Relaxed structures from a DFT study of gaseous SiHFCl; name: chlorofluorosilyl radical

They can include metastable forms and fragments. An ion may have rearranged or come apart. Learned potentials proposed many of the starting structures.

The neutral form of SiHFCl (1 Cl, 1 F, 1 H and 1 Si atoms, doublet), relaxed in ωB97X-D3(BJ):
4
pbc="F F F"
Si -0.265 0.036 0.388
H 0.952 0.786 0.8
F -1.006 0.907 -0.731
Cl 0.319 -1.73 -0.457

The cation of SiHFCl (1 Cl, 1 F, 1 H and 1 Si atoms, charge +1, singlet), relaxed in ωB97X-D3(BJ):
4
pbc="F F F"
Si 0.037 0.005 0.09
H 1.227 0.287 0.885
F -1.236 -0.389 0.861
Cl -0.028 0.098 -1.836

The anion of SiHFCl (1 Cl, 1 F, 1 H and 1 Si atoms, charge -1, singlet), relaxed in ωB97X-D3(BJ):
4
pbc="F F F"
Si -0.42 0.065 0.584
H 0.905 0.859 0.611
F -1.029 0.784 -0.806
Cl 0.544 -1.708 -0.388
